Relaxed structures from a DFT study of an As vacancy near the interface of Al2O3 on cation-terminated In0.5Ga0.5As(001)

They can include metastable forms and reference structures, such as a clean host or a free molecule. Learned potentials proposed many of the starting structures, and made any amorphous part.

A periodic cell (Al58As47Ga28H2In28O98, charge +2, net moment 1 μB), relaxed in r2SCAN:
261
Lattice="11.849 0 0 0 11.7451 0 0.4268 0.5867 31.418" pbc="T T T"
In 0.525 0.148 0.018
In 6.544 5.676 -0.001
Ga 2.713 3.263 0.183
O 7.892 10.767 0.174
In 11.464 6.739 0.265
In 6.098 0.271 0.427
Ga 8.944 9.359 0.828
Ga 2.952 9.203 0.854
As 4.39 4.752 1.462
As 10.344 4.752 1.668
As 7.561 7.492 1.709
As 1.74 1.638 1.808
As 1.607 7.468 1.819
As 10.591 10.759 1.891
As 4.474 10.635 2.029
In 0.109 3.154 3.099
In 5.667 3.318 3.206
Ga 3.108 6.056 3.218
Ga 8.867 6.081 3.223
In 6.001 8.916 3.265
In 0.104 9.042 3.336
Ga 2.993 0.272 3.403
Ga 9.365 11.709 3.674
As 7.553 4.519 4.611
As 1.697 4.595 4.641
As 10.307 7.507 4.684
As 4.359 7.552 4.738
As 7.612 10.421 4.734
As 4.418 1.694 4.786
As 10.371 1.837 4.765
As 1.687 10.489 4.812
In 6.057 0.21 6.225
In 0.094 0.256 6.246
Ga 3.028 3.188 6.209
Ga 8.925 3.18 6.238
In 0.113 6.08 6.152
In 6 6.05 6.152
Ga 8.983 8.962 6.218
Ga 3.045 9.036 6.255
As 10.335 4.643 7.632
As 7.583 7.53 7.64
As 10.322 10.489 7.637
As 1.692 1.725 7.682
As 7.612 1.697 7.688
As 4.402 4.632 7.651
As 1.667 7.561 7.657
As 4.429 10.503 7.667
Ga 3.062 0.236 9.135
Ga 8.985 0.211 9.141
Ga 3.045 6.106 9.117
Ga 8.984 6.105 9.115
In 6.005 9.02 9.148
In 11.917 9.037 9.135
In 6.001 3.181 9.152
In 11.912 3.175 9.154
As 4.41 1.707 10.593
As 10.341 1.676 10.603
As 1.663 4.68 10.574
As 7.62 4.666 10.578
As 4.414 7.533 10.592
As 10.338 7.55 10.592
As 1.663 10.526 10.564
As 7.614 10.496 10.584
Ga 3.03 3.21 12.016
Ga 8.99 3.203 12.038
Ga 3.008 9.018 11.991
In 11.944 0.226 12.11
In 6.058 0.273 12.058
In 6.05 6.12 12.11
In 11.944 6.12 12.119
Ga 8.965 9.011 12.052
As 4.396 10.483 13.367
As 1.657 1.809 13.493
As 7.63 1.795 13.505
As 4.411 4.633 13.498
As 10.314 10.459 13.508
As 10.359 4.618 13.559
As 1.667 7.636 13.562
As 7.653 7.575 13.591
Ga 3.081 12.01 14.752
Ga 9 0.279 14.899
Ga 3.06 6.115 14.942
In 5.991 9.131 14.918
In 5.971 3.182 15.03
In 11.936 3.206 15.13
Ga 9.023 6.054 15.077
In 11.811 8.984 15.092
As 1.615 10.703 16.205
As 4.498 1.46 16.338
As 7.464 10.769 16.307
As 4.5 7.555 16.388
As 10.376 1.564 16.501
As 7.649 4.54 16.529
As 1.773 4.714 16.488
As 10.379 7.43 16.69
Ga 2.911 9.061 17.41
Ga 8.768 9.123 17.499
Ga 3.081 2.917 17.624
In 6.435 6.453 17.794
In 0.449 0.486 18.025
Ga 8.892 2.82 17.999
O 1.527 8.02 18.143
In 6.095 0.404 18.289
In 0.506 6.204 18.304
O 7.383 8.181 18.385
O 1.63 2.139 18.577
O 7.863 1.506 18.92
O 4.35 3.356 18.93
H 9.67 3.712 19.002
O 2.822 10.042 19.079
O 8.76 10.184 19.116
O 3.386 6.053 19.501
O 4.344 0.726 19.591
Al 1.36 9.003 19.582
O 5.741 10.278 19.66
O 0.755 4.649 19.757
Al 4.593 4.865 19.772
O 6.087 5.854 19.785
Al 7.233 9.322 19.751
O 11.507 9.358 19.819
O 11.684 11.781 19.954
Al 1.175 2.978 20.061
Al 10.207 10.668 20.118
Al 4.052 10.811 20.134
O 11.822 6.991 20.467
Al 4.398 2.274 20.562
Al 8.043 1.502 20.739
O 11.49 2.526 20.807
O 6.302 2.231 20.889
O 2.287 8.35 20.944
Al 3.129 6.847 20.985
O 9.605 0.521 21.11
O 2.625 2.958 21.079
Al 0.501 5.543 21.239
O 7.223 8.242 21.19
Al 6.228 6.745 21.348
Al 11.029 8.371 21.328
O 4.781 4.055 21.362
O 9.618 9.582 21.417
O 8.596 3.129 21.486
Al 11.451 0.871 21.619
O 3.217 10.647 21.791
Al 10.325 3.316 21.923
Al 6.739 3.723 21.889
O 7.375 11.957 21.916
O 2.161 5.694 21.99
O 4.582 6.965 21.98
O 4.335 1.234 22.159
O 11 4.936 22.22
O 6.962 5.471 22.345
O 1.275 0.95 22.374
Al 3.106 4.107 22.422
O 9.92 7.422 22.464
Al 8.519 8.588 22.49
O 0.36 9.085 22.515
Al 2.18 9.279 22.462
Al 6.016 1.129 22.59
Al 9.005 11.522 22.8
Al 2.904 12.141 22.795
O 10.886 11.485 23.042
O 11.039 2.356 23.24
O 6.551 2.74 23.348
Al 10.321 6.053 23.464
O 1.639 3.777 23.601
O 2.905 8.127 23.631
O 4.187 4.784 23.686
O 8.575 9.997 23.672
Al 1.072 2.091 23.771
Al 3.837 6.591 23.779
O 7.622 7.718 23.828
Al 11.83 10.256 23.809
O 8.854 1.199 23.956
Al 7.322 6.013 24.022
O 1.811 10.358 24.069
O 8.992 5.205 24.225
O 2.829 1.315 24.337
O 6.189 0.505 24.365
O 11.779 6.388 24.441
Al 7.349 1.823 24.596
Al 1.219 5.137 24.715
O 5.291 6.823 24.749
Al 10.347 1.699 24.87
Al 2.424 9.009 25.091
Al 8.195 8.97 25.092
O 12.123 1.484 25.221
Al 5.067 4.706 25.23
O 6.835 4.825 25.244
O 11.048 9.587 25.24
O 2.664 5.963 25.262
O 6.379 9.568 25.392
O 9.483 7.606 25.555
Al 8.566 4.173 25.686
Al 11.423 7.798 25.69
Al 3.739 1.487 25.844
O 10.255 3.375 25.774
Al 6.106 11.254 25.822
Al 5.413 8.186 25.884
O 4.653 3.065 25.955
O 7.844 2.556 26.08
O 1.267 8.336 26.214
O 3.748 8.788 26.221
O 9.79 0.53 26.273
O 1.056 4.339 26.306
O 4.607 11.826 26.525
O 8.612 9.737 26.703
Al 10.311 10.534 26.689
Al 0.783 1.074 26.816
O 4.557 5.378 26.924
Al 2.64 5.133 27.012
O 2.441 1.497 27.094
Al 11.44 3.697 27.059
O 11.144 6.621 27.061
Al 9.378 6.703 27.056
O 6.577 7.516 27.1
O 12.116 11.212 27.078
O 8.752 5.076 27.239
O 6.981 12.062 27.189
Al 8.487 1.287 27.337
Al 2.614 8.119 27.585
Al 4.877 3.676 27.721
O 11.628 2.118 27.875
O 1.933 6.476 27.995
Al 7.637 8.9 28.035
Al 5.612 6.354 28.121
O 3.111 3.818 28.215
O 10.827 9.493 28.233
Al 5.45 12.09 28.324
O 4.955 2.095 28.444
Al 12.118 6.256 28.442
O 4.175 7.586 28.413
O 8.904 2.69 28.526
O 6.298 4.621 28.484
O 8.859 7.518 28.475
O 6.059 9.764 28.453
Al 12.217 10.456 28.632
Al 3.146 1.919 28.712
Al 8.039 4.219 28.656
O 11.76 4.538 28.677
O 1.954 9.539 28.702
O 9.244 12.077 28.817
O 3.748 11.889 29.127
Al 10.551 1.474 29.178
Al 5.205 8.591 29.421
Al 9.982 8.525 29.465
O 8.423 9.552 29.576
O 11.393 7.179 29.705
O 11.739 11.821 29.741
O 6.187 7.131 29.751
Al 3.042 10.474 29.752
Al 8.084 11.226 29.82
O 6.521 12.064 29.833
O 1.816 2.097 29.899
Al 0.793 3.533 29.88
O 8.409 4.789 30.369
O 10.992 2.749 30.512
O 4.196 9.39 30.593
H 4.23 3.2 30.697
O 1.566 4.615 31.013
Ga 9.938 4.152 31.154
O 10.47 8.893 31.184
O 2.154 10.783 31.248

A periodic cell (Al58As47Ga28H2In28O98, charge +3), relaxed in r2SCAN:
261
Lattice="11.849 0 0 0 11.7451 0 0.4268 0.5867 31.418" pbc="T T T"
In 0.511 0.148 0.009
In 6.535 5.617 -0.001
Ga 2.701 3.271 0.182
O 7.687 10.604 0.166
In 5.593 11.087 0.171
In 11.413 6.663 0.262
Ga 8.864 9.272 0.821
Ga 2.85 9.13 0.888
As 4.371 4.745 1.485
As 10.289 4.711 1.682
As 7.506 7.434 1.732
As 1.689 1.66 1.796
As 1.524 7.412 1.834
As 10.501 10.749 1.825
As 4.315 10.505 2.231
In 0.066 3.154 3.13
Ga 3.066 6.05 3.243
Ga 8.847 6.075 3.253
In 11.883 9.06 3.309
In 5.573 3.475 3.389
In 6.015 8.824 3.37
Ga 2.872 0.369 3.468
Ga 9.337 11.693 3.659
As 1.664 4.585 4.664
As 7.551 4.551 4.688
As 10.284 7.511 4.694
As 4.386 1.702 4.83
As 10.331 1.817 4.77
As 4.309 7.516 4.792
As 7.59 10.424 4.751
As 1.631 10.484 4.811
In 0.086 6.084 6.173
In 5.976 6.059 6.237
Ga 8.961 8.963 6.241
In 6.033 0.201 6.261
In 11.902 0.253 6.276
Ga 2.985 3.187 6.259
Ga 8.911 3.159 6.281
Ga 3.001 9.041 6.278
As 10.316 4.641 7.648
As 1.653 1.718 7.708
As 7.585 1.69 7.716
As 4.371 4.62 7.691
As 7.567 7.549 7.678
As 1.636 7.562 7.675
As 4.394 10.5 7.68
As 10.295 10.482 7.66
Ga 3.021 6.111 9.143
Ga 8.967 6.104 9.139
Ga 3.036 0.237 9.159
Ga 8.964 0.207 9.17
In 5.98 3.177 9.19
In 11.888 3.181 9.185
In 5.977 9.033 9.18
In 11.894 9.037 9.165
As 4.389 1.7 10.612
As 10.322 1.674 10.619
As 1.645 4.683 10.591
As 7.605 4.667 10.593
As 4.395 7.533 10.608
As 10.32 7.545 10.61
As 1.644 10.526 10.581
As 7.595 10.499 10.606
Ga 3.016 3.213 12.031
Ga 2.993 9.02 12.007
In 11.931 0.229 12.129
In 6.045 0.278 12.083
Ga 8.978 3.205 12.054
In 6.038 6.125 12.127
In 11.932 6.124 12.141
Ga 8.95 9.011 12.069
As 4.386 10.482 13.375
As 1.647 1.813 13.501
As 7.622 1.8 13.516
As 4.402 4.634 13.504
As 10.304 10.459 13.516
As 10.351 4.617 13.568
As 1.658 7.64 13.573
As 7.643 7.577 13.603
Ga 3.075 12.014 14.755
Ga 8.998 0.286 14.906
Ga 3.056 6.12 14.947
In 5.985 9.138 14.928
In 5.963 3.189 15.038
In 11.932 3.211 15.139
Ga 9.018 6.055 15.084
In 11.805 8.989 15.102
As 1.615 10.706 16.203
As 4.499 1.458 16.334
As 7.465 10.773 16.309
As 4.499 7.556 16.388
As 10.38 1.565 16.502
As 7.648 4.542 16.53
As 1.774 4.718 16.487
As 10.377 7.431 16.692
Ga 2.915 9.068 17.407
Ga 8.774 9.129 17.498
Ga 3.088 2.923 17.614
In 6.442 6.463 17.785
In 0.462 0.491 18.021
Ga 8.902 2.829 17.994
O 1.533 8.026 18.14
In 6.105 0.41 18.285
In 0.509 6.212 18.297
O 7.385 8.19 18.38
O 1.64 2.145 18.569
O 7.878 1.509 18.91
O 4.362 3.363 18.916
H 9.679 3.725 18.992
O 2.827 10.05 19.073
O 8.77 10.188 19.115
O 3.403 6.063 19.488
O 4.353 0.733 19.582
Al 1.367 9.008 19.579
O 0.772 4.66 19.75
Al 7.24 9.332 19.745
O 5.748 10.286 19.656
Al 4.608 4.873 19.757
O 6.103 5.861 19.775
O 11.513 9.362 19.811
O 11.703 11.782 19.949
Al 1.189 2.988 20.05
Al 10.221 10.674 20.11
Al 4.06 10.818 20.125
Al 4.41 2.283 20.546
O 11.844 7.004 20.466
Al 8.064 1.507 20.727
O 11.507 2.532 20.796
O 6.318 2.234 20.875
O 2.305 8.361 20.939
Al 3.148 6.861 20.969
O 9.625 0.529 21.103
O 2.64 2.969 21.067
Al 0.525 5.555 21.231
O 7.239 8.252 21.184
O 4.801 4.063 21.346
Al 6.245 6.753 21.334
Al 11.044 8.382 21.324
O 9.636 9.601 21.423
O 8.613 3.136 21.472
Al 11.469 0.876 21.606
O 3.234 10.658 21.788
Al 10.343 3.325 21.907
Al 6.755 3.732 21.866
O 7.395 11.963 21.905
O 2.186 5.709 21.984
O 4.601 6.979 21.969
O 4.349 1.251 22.147
O 11.024 4.943 22.208
O 6.986 5.478 22.327
O 1.291 0.958 22.364
Al 3.129 4.116 22.406
O 9.934 7.432 22.457
Al 8.532 8.597 22.481
O 0.378 9.097 22.508
Al 2.199 9.29 22.457
Al 6.034 1.145 22.562
Al 9.024 11.523 22.786
Al 2.923 12.156 22.78
O 10.904 11.5 23.046
O 11.056 2.37 23.23
O 6.57 2.753 23.328
Al 10.348 6.061 23.448
O 1.659 3.787 23.587
O 2.926 8.14 23.63
O 4.205 4.797 23.669
Al 3.85 6.6 23.749
O 8.586 10.004 23.669
Al 1.086 2.105 23.752
O 7.635 7.721 23.823
Al 11.852 10.266 23.801
O 8.872 1.199 23.949
Al 7.365 6.008 23.997
O 1.828 10.364 24.073
O 9.023 5.205 24.21
O 6.2 0.52 24.342
O 2.848 1.326 24.327
O 11.803 6.4 24.429
Al 7.367 1.834 24.57
Al 1.24 5.145 24.697
O 5.29 6.818 24.748
Al 10.371 1.699 24.847
Al 2.444 9.015 25.091
Al 8.219 8.969 25.08
O 12.148 1.497 25.209
Al 5.085 4.757 25.214
O 6.858 4.843 25.23
O 11.069 9.589 25.231
O 2.682 5.968 25.253
O 6.396 9.569 25.388
O 9.502 7.609 25.544
Al 8.586 4.177 25.668
Al 11.446 7.803 25.678
Al 3.761 1.517 25.822
O 10.269 3.372 25.765
Al 6.134 11.26 25.782
O 4.661 3.103 25.94
Al 5.429 8.183 25.869
O 7.855 2.564 26.062
O 1.287 8.348 26.222
O 3.769 8.786 26.229
O 9.821 0.534 26.267
O 1.074 4.348 26.292
O 4.639 11.848 26.508
O 8.635 9.738 26.692
Al 10.338 10.533 26.671
Al 0.817 1.079 26.795
O 4.567 5.407 26.93
Al 11.459 3.703 27.039
Al 2.654 5.146 26.992
O 11.164 6.623 27.046
Al 9.4 6.701 27.039
O 2.475 1.495 27.093
O 6.575 7.525 27.107
O 12.149 11.217 27.063
O 8.768 5.078 27.223
O 7.013 12.065 27.156
Al 8.517 1.305 27.304
Al 2.635 8.127 27.587
Al 4.89 3.705 27.699
O 11.672 2.128 27.862
O 1.956 6.482 27.987
Al 7.659 8.895 28.018
Al 5.619 6.365 28.131
O 3.123 3.832 28.208
O 10.864 9.492 28.223
Al 5.46 12.133 28.233
O 4.972 2.121 28.415
Al 12.14 6.257 28.422
O 8.932 2.699 28.501
O 6.312 4.634 28.478
O 8.875 7.509 28.462
O 4.173 7.607 28.465
O 6.096 9.753 28.487
Al 8.052 4.221 28.633
Al 0.404 10.459 28.612
Al 3.165 1.955 28.703
O 11.771 4.543 28.664
O 2.002 9.56 28.715
O 9.283 12.098 28.812
Al 10.589 1.49 29.15
O 3.812 11.916 29.16
Al 10.008 8.513 29.441
Al 5.231 8.591 29.445
O 8.476 9.565 29.531
O 11.426 7.188 29.686
O 11.767 11.823 29.722
O 6.564 12.097 29.728
O 6.197 7.123 29.773
Al 3.081 10.501 29.761
Al 8.133 11.232 29.769
O 1.841 2.107 29.903
Al 0.809 3.54 29.859
O 8.408 4.767 30.363
O 11.013 2.744 30.498
H 4.231 3.217 30.707
O 4.314 9.503 30.656
O 1.561 4.628 31.006
Ga 9.938 4.127 31.14
O 10.417 8.821 31.195
O 2.176 10.792 31.25

A periodic cell (Al58As47Ga28H2In28O98, charge +1), relaxed in r2SCAN:
261
Lattice="11.849 0 0 0 11.7451 0 0.4268 0.5867 31.418" pbc="T T T"
In 6.483 5.705 0.03
In 0.57 0.15 0.065
Ga 2.751 3.309 0.209
In 11.45 6.746 0.281
O 7.914 10.812 0.253
In 6.201 0.423 0.581
Ga 2.951 9.176 0.873
Ga 8.938 9.362 0.88
As 4.434 4.674 1.508
As 10.342 4.736 1.658
As 7.562 7.479 1.735
As 1.797 1.63 1.827
As 1.627 7.418 1.816
As 10.624 10.736 1.911
As 4.495 10.627 1.962
In 5.928 2.759 2.642
In 0.115 3.123 3.078
Ga 3.152 5.987 3.207
Ga 8.828 5.997 3.238
In 5.97 8.918 3.244
In 0.122 8.985 3.336
Ga 3.051 0.213 3.417
Ga 9.373 11.682 3.679
As 7.466 4.335 4.449
As 1.704 4.561 4.623
As 4.505 1.72 4.667
As 4.373 7.509 4.725
As 10.297 7.455 4.664
As 7.615 10.387 4.728
As 10.393 1.804 4.761
As 1.701 10.445 4.805
In 6.019 5.922 6.031
Ga 3.087 3.14 6.126
Ga 8.891 3.169 6.149
In 0.113 6.04 6.128
In 0.112 0.213 6.229
In 6.033 0.206 6.165
Ga 8.979 8.913 6.196
Ga 3.056 8.989 6.239
As 1.729 1.696 7.633
As 7.619 1.663 7.644
As 4.415 4.593 7.615
As 10.321 4.597 7.591
As 7.566 7.443 7.574
As 1.669 7.52 7.642
As 4.442 10.473 7.64
As 10.323 10.451 7.616
Ga 3.07 0.203 9.101
Ga 8.983 0.183 9.104
In 6.012 3.141 9.109
In 11.923 3.135 9.093
Ga 3.056 6.064 9.084
Ga 8.983 6.066 9.072
In 6.018 8.964 9.087
In 11.92 9.002 9.11
As 1.662 4.641 10.544
As 1.666 10.498 10.542
As 7.612 10.453 10.547
As 4.415 1.679 10.569
As 10.348 1.651 10.57
As 7.621 4.632 10.554
As 4.419 7.505 10.565
As 10.333 7.515 10.566
In 6.061 0.236 12.022
Ga 3.031 3.18 11.99
Ga 8.995 3.174 12.008
Ga 3.013 8.991 11.965
Ga 8.965 8.983 12.022
In 6.052 6.09 12.08
In 11.946 6.09 12.085
In 11.946 11.947 12.08
As 4.396 10.461 13.355
As 1.657 1.784 13.479
As 7.631 1.764 13.481
As 4.41 4.61 13.482
As 10.359 4.595 13.542
As 1.667 7.609 13.542
As 10.313 10.436 13.487
As 7.651 7.549 13.573
Ga 3.082 11.989 14.743
Ga 3.059 6.093 14.928
In 5.993 9.109 14.901
Ga 8.998 11.999 14.881
In 5.973 3.158 15.008
In 11.936 3.186 15.111
Ga 9.021 6.035 15.06
In 11.813 8.965 15.069
As 1.61 10.689 16.2
As 4.491 1.452 16.338
As 7.457 10.754 16.298
As 4.497 7.54 16.381
As 10.368 1.55 16.49
As 7.643 4.525 16.522
As 1.768 4.699 16.483
As 10.375 7.42 16.679
Ga 2.909 9.052 17.407
Ga 8.763 9.114 17.494
Ga 3.077 2.913 17.631
In 6.432 6.442 17.793
In 0.445 0.487 18.016
Ga 8.884 2.808 17.991
O 1.526 8.013 18.148
In 6.088 0.4 18.285
In 0.5 6.197 18.295
O 7.382 8.17 18.39
O 1.625 2.137 18.59
O 7.848 1.506 18.928
O 4.342 3.357 18.941
H 9.67 3.689 18.998
O 2.824 10.038 19.078
O 8.756 10.183 19.11
O 3.379 6.055 19.508
O 4.343 0.73 19.607
Al 1.357 9.002 19.581
Al 7.231 9.319 19.749
O 5.738 10.278 19.662
O 0.741 4.652 19.762
Al 4.586 4.868 19.782
O 6.082 5.855 19.791
O 11.509 9.369 19.824
O 11.673 11.793 19.949
Al 1.17 2.983 20.072
Al 10.199 10.674 20.117
Al 4.047 10.814 20.138
O 11.812 6.998 20.47
Al 4.394 2.277 20.579
Al 8.029 1.516 20.749
O 11.487 2.535 20.831
O 6.294 2.249 20.902
O 2.28 8.355 20.947
Al 3.119 6.851 20.992
O 9.593 0.53 21.109
O 2.619 2.966 21.092
Al 0.486 5.551 21.243
O 7.217 8.249 21.196
Al 11.024 8.379 21.333
O 4.77 4.066 21.377
Al 6.219 6.753 21.352
O 9.612 9.583 21.41
O 8.59 3.14 21.5
Al 11.451 0.871 21.613
O 3.207 10.659 21.792
Al 10.319 3.325 21.947
Al 6.732 3.739 21.905
O 7.368 11.98 21.94
O 2.148 5.7 21.992
O 4.573 6.975 21.983
O 4.329 1.239 22.182
O 10.987 4.95 22.23
O 1.268 0.967 22.389
Al 3.097 4.121 22.436
O 6.951 5.489 22.362
O 9.915 7.435 22.474
Al 8.516 8.603 22.499
O 0.354 9.095 22.523
Al 2.173 9.289 22.461
Al 6.008 1.141 22.624
Al 9.005 11.548 22.811
Al 2.893 12.144 22.82
O 10.887 11.495 23.025
O 11.031 2.39 23.277
O 6.546 2.755 23.363
Al 10.307 6.068 23.479
O 1.635 3.793 23.617
O 2.899 8.144 23.632
O 4.183 4.802 23.701
O 8.582 10.019 23.673
Al 1.056 2.109 23.786
Al 3.834 6.61 23.798
O 7.622 7.749 23.843
Al 11.826 10.274 23.811
O 8.866 1.213 23.974
Al 7.29 6.048 24.045
O 1.81 10.381 24.062
O 8.971 5.238 24.246
O 6.198 0.528 24.402
O 2.823 1.323 24.362
O 11.766 6.407 24.453
Al 7.361 1.844 24.608
Al 1.207 5.157 24.729
O 5.302 6.87 24.737
Al 10.336 1.743 24.915
Al 2.419 9.031 25.09
Al 8.194 9.008 25.105
O 12.115 1.505 25.242
Al 5.057 4.695 25.245
O 11.046 9.623 25.249
O 6.816 4.848 25.257
O 2.651 5.992 25.261
O 6.383 9.614 25.408
O 9.481 7.65 25.573
Al 8.554 4.212 25.715
Al 11.413 7.825 25.703
O 10.252 3.421 25.809
Al 3.736 1.494 25.875
Al 5.416 8.226 25.883
Al 6.115 11.294 25.881
O 4.644 3.075 25.976
O 7.848 2.586 26.079
O 1.261 8.365 26.215
O 3.745 8.814 26.214
O 9.781 0.574 26.318
O 1.051 4.364 26.322
O 4.609 11.849 26.562
O 8.609 9.788 26.711
Al 10.31 10.573 26.704
Al 0.785 1.101 26.835
O 4.543 5.405 26.915
Al 2.634 5.16 27.024
O 2.44 1.519 27.122
Al 11.439 3.725 27.096
O 11.133 6.648 27.076
Al 9.366 6.755 27.08
O 6.571 7.567 27.108
O 12.119 11.238 27.09
O 8.715 5.141 27.253
O 6.985 12.106 27.257
Al 8.484 1.352 27.396
Al 2.618 8.148 27.588
Al 4.861 3.707 27.746
O 11.619 2.135 27.891
O 1.929 6.509 27.997
Al 5.603 6.396 28.122
Al 7.636 8.973 28.062
O 3.103 3.85 28.228
O 10.824 9.53 28.242
O 4.178 7.619 28.407
Al 5.473 12.13 28.415
O 4.948 2.128 28.47
O 8.816 2.762 28.526
O 6.261 4.674 28.5
Al 12.114 6.288 28.457
O 8.85 7.586 28.491
O 6.049 9.829 28.481
Al 0.388 10.463 28.634
Al 3.144 1.943 28.746
Al 7.999 4.286 28.678
O 11.768 4.567 28.704
O 1.972 9.564 28.696
O 9.256 12.154 28.893
Al 10.642 1.435 29.235
O 3.754 11.919 29.172
Al 5.207 8.623 29.425
Al 9.974 8.578 29.489
O 8.425 9.634 29.591
O 6.197 7.176 29.747
O 11.4 7.229 29.709
Al 3.048 10.491 29.777
O 11.788 11.811 29.765
O 1.79 2.111 29.9
Al 0.794 3.561 29.922
Al 8.087 11.305 29.903
O 6.537 12.166 29.947
O 8.389 4.84 30.382
O 10.988 2.76 30.52
O 4.186 9.388 30.596
H 4.198 3.169 30.693
O 1.585 4.636 31.04
Ga 9.901 4.154 31.155
O 10.454 8.909 31.206
O 2.146 10.76 31.266
